Relaxed structures from a DFT study of interstitial H near the interface of amorphous Al2O3 on amorphous InGaZnO4

They can include metastable forms and reference structures, such as a clean host or a free molecule. Learned potentials proposed many of the starting structures, and made any amorphous part.

A periodic cell (Al52Ga20HIn20O158Zn20, charge +1), relaxed in r2SCAN:
271
Lattice="11 0 0 0 11 0 0 0 25.6374" pbc="T T T"
H 9.324 6.698 0.124
Ga 8.333 3.829 0.241
O 7.567 9.534 0.243
O 0.205 9.846 0.183
In 2.619 3.948 0.504
Zn 6.829 0.269 0.606
O 5.757 7.212 0.618
Zn 3.592 0.532 0.694
O 9.08 5.459 0.959
O 1.408 7.75 0.999
Ga 5.702 5.322 1.078
In 3.658 7.579 1.065
O 5.817 3.261 1.159
In 9.362 9.135 1.166
O 3.843 5.449 1.296
In 0.171 6.115 1.374
O 3.042 2.191 1.626
O 9.076 2.806 1.579
Zn 10.995 2.825 1.607
O 3.324 9.768 1.572
O 0.357 0.885 1.689
Zn 1.449 9.694 1.824
O 5.595 0.349 2.145
O 0.985 4.349 2.235
Ga 5.829 2.114 2.549
O 9.705 7.526 2.567
O 8.838 10.546 2.649
O 6.443 5.591 2.846
Zn 8.474 5.821 2.874
O 4.402 7.739 3.085
Ga 10.431 0.298 3.167
Ga 2.919 2.013 3.437
In 4.393 9.92 3.423
Zn 8.849 2.872 3.506
O 0.461 9.703 3.511
O 1.114 6.67 3.559
O 7.181 1.974 3.795
O 4.65 2.697 3.881
Zn 5.051 4.723 4.008
Ga 1.387 4.812 4.008
Ga 10.81 7.942 3.996
O 2.97 0.324 4.102
O 9.298 4.596 4.186
Zn 2.954 7.11 4.245
In 6.131 7.4 4.313
O 10.111 1.556 4.422
O 1.741 2.954 4.437
O 6.177 9.483 4.386
In 7.628 10.96 4.431
O 3.237 5.192 4.561
Zn 1.703 10.148 5.018
O 7.999 6.985 5.067
O 3.05 8.792 5.143
Ga 5.747 2.396 5.515
O 6.226 4.198 5.512
Zn 0.131 2.757 5.663
O 10.781 8.058 5.78
O 8.98 10.163 5.813
O 0.824 4.835 5.857
In 8.295 5.036 5.936
O 6.707 0.961 6.096
O 5.141 6.797 6.1
In 2.786 3.971 6.344
O 4.149 2.269 6.555
In 8.786 8.24 6.709
Zn 0.342 6.449 6.761
O 1.02 10.675 6.759
In 3.981 8.254 6.956
Zn 2.782 0.856 7.097
O 9.741 2.523 7.122
In 9.972 0.4 7.152
O 1.496 2.476 7.19
Zn 5.665 5.359 7.376
O 9.464 6.252 7.391
O 4.231 10.349 7.36
O 1.866 7.539 7.596
O 7.457 4.444 7.772
O 7.037 8.792 7.808
Ga 0.938 9.14 7.825
In 6.393 10.824 7.8
O 3.991 4.478 7.978
O 10.204 8.929 8.446
O 8.373 0.37 8.53
In 8.041 2.569 8.536
Ga 4.362 2.697 8.526
O 6.031 1.901 8.659
In 0.239 3.064 8.784
Zn 8.54 5.54 9.019
O 3.309 1.142 9.093
O 4.238 8.273 9.081
O 10.883 0.994 9.288
O 5.944 6.06 9.282
O 1.978 9.69 9.33
Ga 3.883 10.164 9.268
O 9.454 3.852 9.642
Zn 2.276 7.537 9.583
In 6.335 8.116 9.661
O 5.653 10.412 9.935
Zn 1.6 0.489 9.974
O 1.659 3.915 10.005
Ga 10.004 7.965 10.062
O 8.333 7.105 10.202
O 4.499 3.395 10.373
Ga 4.704 5.26 10.357
O 0.479 6.944 10.372
In 9.324 0.243 10.509
Zn 5.976 1.416 10.58
O 7.904 1.793 10.694
O 3.194 6.358 10.783
Ga 2.835 3 11.177
O 9.759 9.376 11.277
O 2.077 1.387 11.577
In 1.201 5.35 11.611
In 9.143 3.098 11.704
O 3.416 9.341 11.781
O 5.415 5.903 12.03
Zn 7.495 6.391 11.971
Ga 4.229 7.49 11.972
O 5.929 8.433 11.973
O 5.148 1.234 12.277
O 10.971 3.678 12.286
Zn 5.069 10.315 12.271
O 10.068 1.029 12.453
O 8.101 4.682 12.464
O 2.798 4.182 12.562
Ga 0.872 1.251 12.931
Ga 9.81 8.936 13.082
O 8.31 7.787 13.242
Ga 2.3 9.133 13.269
Zn 4.33 4.859 13.429
O 0.55 8.291 13.394
O 3.239 7.369 13.491
O 0.568 5.63 13.637
Ga 5.937 2.026 13.691
O 7.803 2.212 13.752
Ga 6.692 8.464 13.797
O 1.502 10.763 13.827
O 5.865 3.831 14.02
O 6.269 10.223 14.048
Al 0.045 4.012 14.088
Al 7.716 4.103 14.083
O 0.775 2.387 14.335
O 9.509 10.01 14.542
Al 0.64 7.01 14.635
In 9.308 1.123 14.778
O 9.402 3.838 14.853
O 7.433 5.615 15.057
O 3.083 9.261 15.076
O 5.71 7.633 15.223
O 4.104 5.711 15.32
Al 3.622 7.534 15.305
O 5.327 1.469 15.386
O 10.192 7.287 15.587
Al 1.902 10.469 15.577
O 1.959 6.795 15.738
Al 6.188 10.947 15.662
O 3.04 3.396 15.772
Al 5.795 5.73 15.835
O 0.66 4.266 15.996
Al 2.438 5.056 16.048
Al 8.637 6.527 16.032
Al 9.804 9.031 16.025
Al 1.365 2.517 16.059
O 7.835 0.33 16.215
O 2.212 1.005 16.284
O 8.162 8.288 16.32
O 0.443 9.711 16.345
Al 4.575 2.784 16.391
O 10.489 1.897 16.505
Al 9.771 3.597 16.673
O 5.709 4.137 16.779
O 5.516 9.774 16.781
Al 6.497 8.246 16.927
O 8.043 2.849 17.23
O 8.917 5.187 17.19
O 3.938 7.688 17.267
O 6.631 6.42 17.373
Al 7.253 4.37 17.616
O 2.707 10.195 17.707
Al 7.88 1.187 17.764
O 2.494 5.219 17.824
Al 4.163 9.338 17.818
O 4.258 1.964 17.909
O 1.514 2.605 18.04
Al 2.608 1.073 18.127
Al 0.965 9.619 18.058
Al 2.7 6.893 18.293
O 10.303 3.55 18.494
O 1.351 7.978 18.535
O 10.168 9.128 18.544
O 6.456 0.567 18.619
Al 10.86 1.819 18.634
Al 1.144 4.325 18.645
O 6.737 8.532 18.702
O 0.838 0.236 18.827
O 9.292 0.859 18.766
O 0.113 5.776 18.892
Al 7.198 6.822 19.144
Al 9.448 5.08 19.214
O 7.463 4.774 19.328
O 8.934 6.867 19.337
Al 10.684 7.473 19.262
Al 5.088 1.545 19.447
O 4.535 9.377 19.603
Al 9.464 10.335 19.641
Al 6.362 10.009 19.758
O 3.308 0.918 19.879
O 3.438 6.764 19.906
O 1.871 4.264 20.339
O 5.934 6.419 20.335
O 5.977 2.834 20.414
O 0.435 1.946 20.459
O 7.971 10.209 20.485
Al 0.955 0.227 20.714
Al 4.826 7.797 20.686
Al 6.14 4.651 20.76
O 2.039 9.775 20.846
O 5.55 0.387 20.861
O 9.774 4.729 20.946
Al 3.731 10.494 20.92
Al 2.947 5.503 21.033
O 0.095 7.507 20.995
O 10.423 10.398 21.078
O 6.174 8.814 21.436
Al 1.294 3.031 21.483
O 4.364 4.587 21.603
Al 1.657 8.179 21.744
Al 6.588 1.704 21.775
Al 0.057 5.807 21.812
O 3.61 8.267 21.968
O 1.828 6.312 22.138
Al 7.561 9.657 22.104
O 8.258 2.368 22.221
O 7.176 4.871 22.278
Al 8.854 4.196 22.368
O 0.99 0.455 22.548
O 2.675 2.464 22.518
O 0.463 4.028 22.654
O 3.845 10.942 22.729
Al 4.13 3.396 22.895
Al 10.58 10.26 22.859
O 6.998 0.158 22.978
O 9.035 9.129 22.961
O 5.61 2.445 23.091
O 9.794 5.993 23.087
Al 2.459 0.855 23.321
O 0.709 8.814 23.305
O 4.974 6.418 23.581
Al 4.215 7.948 23.567
Al 6.542 5.775 23.672
Al 9.207 7.512 23.664
Al 5.344 10.869 23.672
Al 8.661 1.714 23.841
O 7.507 7.218 24.064
O 9.966 0.535 24.168
O 9.317 3.561 24.173
O 5.421 9.165 24.186
Al 0.111 3.944 24.346
O 4.071 3.519 24.666
O 2.958 8.173 24.74
O 2.129 0.444 24.975
Al 5.709 2.672 24.997
Al 1.255 8.555 24.983
O 5.153 0.854 25.137
O 6.728 4.663 25.093
O 7.483 1.981 25.16
Al 6.59 8.272 25.169
O 0.579 2.543 25.311
O 0.996 5.133 25.288
O 9.8 7.545 25.372
Al 0.407 0.717 25.461

A periodic cell (Al52Ga20HIn20O158Zn20, charge -1), relaxed in r2SCAN:
271
Lattice="11 0 0 0 11 0 0 0 25.6374" pbc="T T T"
Ga 8.238 3.653 0.207
O 7.602 9.473 0.164
O 0.315 9.919 0.158
H 8.578 6.094 0.348
In 2.566 3.943 0.46
O 5.739 7.168 0.621
Zn 6.956 0.208 0.729
Zn 3.568 0.557 0.688
O 8.925 5.387 0.915
In 9.447 9.118 1.017
O 5.835 3.208 1.127
Ga 5.674 5.277 1.071
In 3.617 7.549 1.055
O 1.439 7.769 1.098
O 3.825 5.405 1.239
In 0.08 6.185 1.271
O 3.06 2.219 1.627
O 9.1 2.835 1.584
Zn 0.013 2.87 1.611
O 3.361 9.811 1.551
O 0.356 0.949 1.675
Zn 1.478 9.699 1.814
O 0.938 4.448 2.172
O 5.779 0.295 2.32
O 8.757 10.635 2.375
O 9.636 7.509 2.488
Ga 5.8 2.128 2.564
O 6.407 5.527 2.824
Ga 10.334 0.3 3.061
Zn 8.393 5.933 3.109
O 4.294 7.697 3.068
Ga 2.837 2.046 3.436
O 0.369 9.725 3.443
Zn 8.86 2.913 3.514
In 4.249 9.884 3.481
O 1.026 6.707 3.59
O 7.192 2.075 3.756
O 4.593 2.692 3.875
Zn 5.004 4.712 4.002
Ga 1.327 4.867 3.978
Ga 10.722 7.982 3.955
O 2.853 0.353 4.084
In 7.358 10.929 4.118
O 9.382 4.606 4.205
Zn 2.849 7.124 4.241
In 5.994 7.337 4.339
O 10.101 1.497 4.424
O 1.617 3.011 4.365
O 3.196 5.203 4.543
O 6.004 9.399 4.45
O 7.913 6.87 4.986
Zn 1.567 10.2 5.026
O 2.923 8.835 5.1
O 8.777 10.067 5.418
Ga 5.659 2.436 5.527
O 6.188 4.219 5.522
Zn 0.12 2.981 5.674
O 10.651 8.122 5.747
O 6.523 0.892 5.897
O 0.844 4.957 5.878
In 8.332 4.928 5.994
O 5.011 6.831 6.144
In 9.738 0.593 6.433
In 2.773 4.117 6.42
O 4.08 2.365 6.586
In 8.652 8.251 6.578
O 0.813 10.789 6.723
Zn 0.275 6.56 6.775
O 9.614 2.725 6.921
In 3.826 8.316 6.941
Zn 2.668 0.965 7.115
O 1.442 2.587 7.195
O 4.092 10.427 7.312
Zn 5.654 5.43 7.385
O 9.393 6.314 7.391
O 1.716 7.716 7.626
In 6.306 10.843 7.651
O 7.386 4.465 7.815
O 7.015 8.842 7.781
Ga 0.79 9.337 7.905
O 8.404 0.451 8.09
O 4.001 4.542 8.063
In 8.052 2.574 8.487
O 6.037 1.885 8.614
Ga 4.379 2.734 8.557
O 10.089 9.065 8.628
In 0.228 3.105 8.832
Zn 8.503 5.549 9.03
O 3.273 1.216 9.127
O 4.16 8.355 9.058
Ga 3.83 10.255 9.222
O 5.929 6.151 9.28
O 1.915 9.807 9.367
O 10.879 1.183 9.595
O 9.4 3.827 9.629
Zn 2.25 7.64 9.596
In 6.293 8.188 9.651
O 5.636 10.426 9.842
In 9.308 10.902 9.932
O 1.733 3.91 10.007
Zn 1.582 0.56 10.129
Ga 9.99 7.911 10.146
O 8.32 7.082 10.248
Ga 4.695 5.292 10.319
O 4.566 3.419 10.393
O 0.504 6.947 10.4
Zn 6.076 1.306 10.544
O 8.03 1.498 10.57
O 3.206 6.415 10.767
Ga 2.903 2.995 11.187
O 9.79 9.386 11.313
In 1.27 5.354 11.585
O 2.178 1.404 11.724
In 9.182 2.836 11.662
O 3.383 9.357 11.833
Zn 7.531 6.26 11.949
O 5.446 5.928 12.014
Ga 4.233 7.512 11.973
O 5.897 8.493 11.973
O 10.949 3.714 12.15
O 5.213 1.235 12.251
Zn 5.028 10.333 12.329
O 8.137 4.517 12.404
O 2.857 4.223 12.535
O 10.136 1.141 12.812
Ga 0.962 1.293 13.081
Ga 9.808 8.915 13.093
O 8.315 7.726 13.225
Ga 2.294 9.122 13.319
Zn 4.373 4.896 13.412
O 0.566 8.259 13.431
O 3.27 7.346 13.511
Ga 5.934 2.038 13.696
O 0.65 5.571 13.681
O 7.786 2.186 13.821
Ga 6.703 8.437 13.753
Al 0.007 3.978 13.893
O 1.523 10.758 13.925
O 5.88 3.844 14.031
Al 7.768 4.051 14.06
O 6.279 10.194 14.058
O 1.009 2.608 14.349
O 9.503 9.915 14.588
Al 0.683 6.965 14.656
In 9.312 1.044 14.79
O 9.491 3.859 14.841
O 7.482 5.564 15.045
O 3.122 9.233 15.106
O 5.754 7.604 15.218
O 4.145 5.694 15.345
Al 3.671 7.509 15.316
O 5.328 1.441 15.387
O 10.235 7.218 15.612
Al 1.952 10.435 15.653
Al 6.205 10.923 15.657
Al 5.843 5.673 15.821
O 2.001 6.772 15.768
O 3.082 3.397 15.851
Al 8.674 6.47 16.035
Al 9.846 8.958 16.049
Al 1.407 2.528 16.106
Al 2.504 5.054 16.11
O 7.846 0.278 16.229
O 2.246 0.998 16.31
O 10.544 1.869 16.44
Al 4.606 2.748 16.418
O 0.717 4.262 16.393
O 8.209 8.22 16.36
O 0.477 9.658 16.38
Al 9.854 3.571 16.669
O 5.752 4.088 16.784
O 5.551 9.75 16.788
Al 6.526 8.207 16.916
O 8.082 2.789 17.21
O 8.933 5.131 17.198
O 3.991 7.675 17.288
O 6.649 6.38 17.368
Al 7.295 4.3 17.613
O 2.738 10.16 17.703
Al 7.915 1.14 17.767
Al 4.21 9.32 17.836
O 4.296 1.915 17.93
O 2.619 5.218 17.881
O 1.546 2.533 18.11
Al 0.994 9.57 18.09
Al 2.639 1.038 18.152
Al 2.77 6.888 18.328
O 10.289 3.477 18.521
Al 1.137 4.319 18.473
O 6.497 0.528 18.642
O 1.393 7.936 18.562
O 10.197 9.073 18.562
Al 10.897 1.785 18.691
O 6.769 8.498 18.701
O 9.334 0.802 18.756
O 0.107 5.743 18.829
O 0.865 0.183 18.854
Al 7.218 6.782 19.127
Al 9.468 5.027 19.206
O 7.476 4.714 19.325
O 8.947 6.815 19.347
Al 10.703 7.416 19.259
Al 5.117 1.491 19.464
O 4.579 9.341 19.622
Al 9.5 10.289 19.649
Al 6.403 9.964 19.772
O 3.352 0.855 19.896
O 3.483 6.762 19.947
O 1.845 4.27 20.29
O 5.968 6.383 20.331
O 5.98 2.792 20.43
O 0.439 1.89 20.488
O 8.009 10.173 20.5
Al 0.984 0.178 20.732
Al 4.873 7.758 20.731
Al 6.162 4.615 20.751
O 2.066 9.729 20.832
O 5.593 0.337 20.879
O 9.795 4.687 20.937
Al 2.954 5.461 21.004
O 0.128 7.438 20.984
Al 3.761 10.426 20.953
O 10.449 10.351 21.09
Al 1.315 3.026 21.432
O 6.231 8.766 21.456
O 4.384 4.564 21.595
Al 1.68 8.146 21.749
Al 6.595 1.654 21.777
Al 0.097 5.751 21.802
O 3.647 8.287 21.983
O 1.873 6.279 22.141
Al 7.613 9.614 22.122
O 8.261 2.318 22.189
O 7.203 4.84 22.267
O 2.705 2.44 22.441
Al 8.871 4.15 22.35
O 1.033 0.408 22.55
O 0.496 3.994 22.633
O 3.892 10.927 22.754
Al 4.147 3.359 22.871
Al 10.626 10.213 22.87
O 7.039 0.114 23.009
O 9.066 9.055 22.98
O 5.614 2.382 23.097
O 9.835 5.924 23.09
Al 2.497 0.86 23.294
O 0.757 8.801 23.25
O 5.079 6.462 23.537
Al 4.177 7.917 23.601
Al 6.607 5.743 23.675
Al 9.342 7.456 23.741
Al 5.379 10.828 23.73
Al 8.661 1.641 23.798
O 9.992 0.51 24.142
O 9.3 3.517 24.138
O 7.653 7.1 24.244
O 5.404 9.116 24.215
Al 0.077 3.969 24.313
O 4.05 3.464 24.638
O 2.861 8.045 24.724
O 2.177 0.583 24.958
Al 5.682 2.611 24.993
Al 1.077 8.386 24.99
O 7.504 1.929 25.144
O 6.696 4.59 25.054
O 5.206 0.799 25.21
O 0.965 5.169 25.233
O 10.283 7.643 25.24
Al 6.588 8.209 25.173
O 0.568 2.589 25.297
Al 0.452 0.755 25.45

A periodic cell (Al52Ga20HIn20O158Zn20, charge +1), relaxed in r2SCAN:
271
Lattice="11 0 0 0 11 0 0 0 25.6374" pbc="T T T"
Ga 8.283 3.621 0.176
O 7.602 9.459 0.228
O 0.302 9.914 0.226
H 8.571 6.084 0.416
In 2.579 3.937 0.485
Zn 6.846 0.16 0.714
Zn 3.544 0.542 0.682
O 5.755 7.162 0.671
O 8.916 5.386 0.996
Ga 5.688 5.262 1.099
In 3.634 7.535 1.074
O 1.455 7.759 1.128
In 9.449 9.116 1.076
O 5.824 3.189 1.17
O 3.836 5.391 1.292
In 0.089 6.176 1.259
O 3.047 2.2 1.635
O 9.076 2.821 1.614
Zn 10.995 2.861 1.615
O 3.382 9.802 1.576
O 0.347 0.946 1.723
Zn 1.504 9.689 1.836
O 0.898 4.441 2.207
O 5.772 0.276 2.338
O 9.679 7.489 2.523
O 8.822 10.549 2.543
Ga 5.839 2.095 2.59
O 6.417 5.528 2.868
Ga 10.395 0.288 3.149
Zn 8.427 5.883 3.092
O 4.345 7.697 3.091
Ga 2.878 2.015 3.442
Zn 8.873 2.856 3.54
O 0.432 9.702 3.488
In 4.321 9.88 3.48
O 1.089 6.688 3.63
O 7.202 2.019 3.821
O 4.628 2.662 3.896
Zn 5.022 4.682 4.018
Ga 1.347 4.842 3.989
Ga 10.781 7.952 3.966
O 2.913 0.329 4.112
O 9.349 4.557 4.244
Zn 2.907 7.102 4.263
In 6.05 7.335 4.336
In 7.469 10.909 4.257
O 1.662 2.979 4.373
O 10.103 1.456 4.526
O 6.078 9.4 4.463
O 3.219 5.173 4.558
O 7.956 6.883 5.001
Zn 1.638 10.158 5.034
O 3.001 8.81 5.127
Ga 5.717 2.389 5.542
O 6.206 4.187 5.54
O 8.835 10.086 5.637
Zn 0.129 2.869 5.661
O 10.695 8.068 5.75
O 0.838 4.876 5.878
O 6.637 0.899 6.015
In 8.3 4.955 5.989
O 5.07 6.789 6.131
In 2.782 4.019 6.371
O 4.121 2.298 6.571
In 8.738 8.225 6.677
O 0.894 10.714 6.736
In 9.825 0.507 6.751
Zn 0.312 6.497 6.756
In 3.912 8.274 6.953
Zn 2.737 0.888 7.103
O 9.701 2.623 7.057
O 1.482 2.506 7.178
O 4.174 10.369 7.333
Zn 5.649 5.372 7.396
O 9.424 6.242 7.381
O 1.797 7.622 7.595
In 6.393 10.81 7.747
O 7.419 4.429 7.817
O 7.018 8.777 7.791
Ga 0.851 9.228 7.872
O 3.982 4.489 8.016
O 8.433 0.397 8.37
In 8.052 2.556 8.548
Ga 4.37 2.7 8.542
O 10.139 8.892 8.467
O 6.035 1.881 8.637
In 0.237 3.066 8.791
Zn 8.524 5.528 9.036
O 3.309 1.152 9.099
O 4.201 8.294 9.071
Ga 3.868 10.186 9.24
O 5.921 6.087 9.284
O 1.947 9.728 9.34
O 10.921 1.064 9.369
Zn 2.247 7.56 9.58
O 9.448 3.841 9.652
In 6.31 8.132 9.66
O 5.669 10.395 9.869
Zn 1.615 0.519 10.026
O 1.669 3.909 10.015
Ga 9.981 7.928 10.072
O 8.308 7.085 10.215
Ga 4.685 5.265 10.346
In 9.363 0.187 10.399
O 4.511 3.398 10.383
O 0.469 6.926 10.377
Zn 6.002 1.346 10.556
O 7.934 1.711 10.652
O 3.185 6.373 10.774
Ga 2.85 3.006 11.193
O 9.75 9.358 11.271
O 2.137 1.386 11.631
In 1.191 5.335 11.612
In 9.151 3.022 11.712
O 3.403 9.341 11.788
O 5.417 5.905 12.023
Zn 7.496 6.352 11.969
Ga 4.222 7.489 11.966
O 5.912 8.447 11.971
O 5.176 1.215 12.26
O 10.976 3.643 12.29
Zn 5.033 10.308 12.329
O 10.07 0.998 12.461
O 8.117 4.64 12.45
O 2.804 4.199 12.569
Ga 0.87 1.246 12.93
Ga 9.805 8.932 13.078
O 8.308 7.772 13.235
Ga 2.289 9.115 13.272
Zn 4.347 4.864 13.428
O 0.545 8.273 13.394
O 3.245 7.359 13.493
O 0.551 5.612 13.636
Ga 5.947 2.016 13.679
O 7.813 2.193 13.737
Ga 6.691 8.448 13.786
O 1.493 10.748 13.827
O 5.876 3.819 14.016
Al 0.049 3.989 14.09
Al 7.73 4.087 14.078
O 6.263 10.205 14.056
O 0.784 2.369 14.348
Al 0.643 6.991 14.634
O 9.515 9.987 14.554
In 9.323 1.103 14.766
O 9.407 3.807 14.861
O 7.448 5.601 15.055
O 3.089 9.251 15.077
O 5.724 7.623 15.229
O 4.118 5.702 15.327
Al 3.63 7.524 15.307
O 5.336 1.459 15.375
O 10.204 7.267 15.598
Al 1.905 10.458 15.565
O 1.968 6.777 15.731
Al 6.193 10.937 15.664
O 3.052 3.383 15.775
Al 5.81 5.723 15.838
O 0.67 4.249 16.006
Al 8.647 6.511 16.04
Al 9.823 9.01 16.035
Al 1.381 2.499 16.065
Al 2.449 5.044 16.051
O 7.838 0.324 16.214
O 2.227 0.983 16.289
O 8.18 8.273 16.334
Al 4.591 2.775 16.384
O 0.463 9.691 16.351
O 10.501 1.874 16.519
Al 9.784 3.578 16.681
O 5.725 4.127 16.779
O 5.533 9.767 16.797
Al 6.514 8.238 16.934
O 8.927 5.167 17.196
O 8.053 2.83 17.251
O 3.957 7.677 17.279
O 6.646 6.412 17.38
Al 7.266 4.354 17.623
O 2.737 10.18 17.734
Al 7.897 1.165 17.768
O 2.51 5.205 17.828
Al 4.19 9.322 17.844
O 4.281 1.947 17.901
O 1.536 2.583 18.043
Al 2.632 1.051 18.127
Al 0.994 9.595 18.06
Al 2.731 6.874 18.31
O 10.319 3.528 18.499
O 1.375 7.952 18.535
O 10.191 9.102 18.543
O 6.478 0.551 18.646
Al 10.875 1.794 18.625
Al 1.164 4.302 18.65
O 6.76 8.524 18.716
O 0.857 0.212 18.83
O 9.306 0.827 18.771
O 0.131 5.746 18.918
Al 7.221 6.811 19.148
Al 9.463 5.054 19.234
O 7.47 4.766 19.336
O 8.957 6.845 19.343
Al 10.709 7.449 19.265
Al 5.102 1.532 19.441
O 4.571 9.367 19.639
Al 9.487 10.304 19.643
Al 6.393 9.997 19.783
O 3.362 0.897 19.881
O 3.473 6.743 19.922
O 1.905 4.235 20.34
O 0.45 1.924 20.448
O 5.961 2.851 20.409
O 5.97 6.425 20.361
O 8.002 10.171 20.508
Al 0.965 0.206 20.716
Al 4.849 7.783 20.73
Al 6.164 4.665 20.778
O 5.608 0.39 20.904
O 2.07 9.767 20.852
Al 3.751 10.478 20.94
O 9.767 4.688 20.965
Al 2.965 5.482 21.044
O 0.13 7.489 20.99
O 10.442 10.366 21.083
Al 1.306 3.004 21.478
O 6.194 8.807 21.487
O 4.395 4.596 21.65
Al 6.568 1.743 21.735
Al 0.072 5.786 21.805
Al 1.677 8.165 21.764
O 3.624 8.24 22
O 1.846 6.283 22.144
Al 7.622 9.587 22.119
O 8.24 2.295 22.242
O 7.204 4.833 22.299
Al 8.876 4.121 22.405
O 1.004 0.456 22.541
O 2.707 2.44 22.482
O 0.472 3.988 22.647
O 3.881 10.921 22.754
Al 4.143 3.367 22.902
Al 10.629 10.214 22.861
O 9.068 9.048 22.984
O 7.103 0.095 23.084
O 5.604 2.367 23.111
O 9.862 5.988 23.092
Al 2.478 0.848 23.305
O 0.771 8.831 23.281
O 5.103 6.477 23.617
Al 4.181 7.92 23.621
Al 6.623 5.733 23.716
Al 5.372 10.831 23.719
Al 8.457 1.337 23.753
Al 9.346 7.471 23.777
O 9.95 0.448 24.157
O 9.293 3.664 24.189
O 5.413 9.128 24.24
Al 0.07 3.96 24.33
O 7.668 7.093 24.294
O 4.061 3.466 24.67
O 2.87 8.055 24.756
O 2.143 0.549 24.967
Al 5.688 2.62 25.024
Al 1.085 8.4 25.017
O 6.692 4.572 25.1
O 5.189 0.793 25.212
O 7.493 1.901 25.159
Al 6.586 8.197 25.198
O 0.534 2.566 25.318
O 0.992 5.14 25.259
O 10.287 7.651 25.285
Al 0.418 0.742 25.473
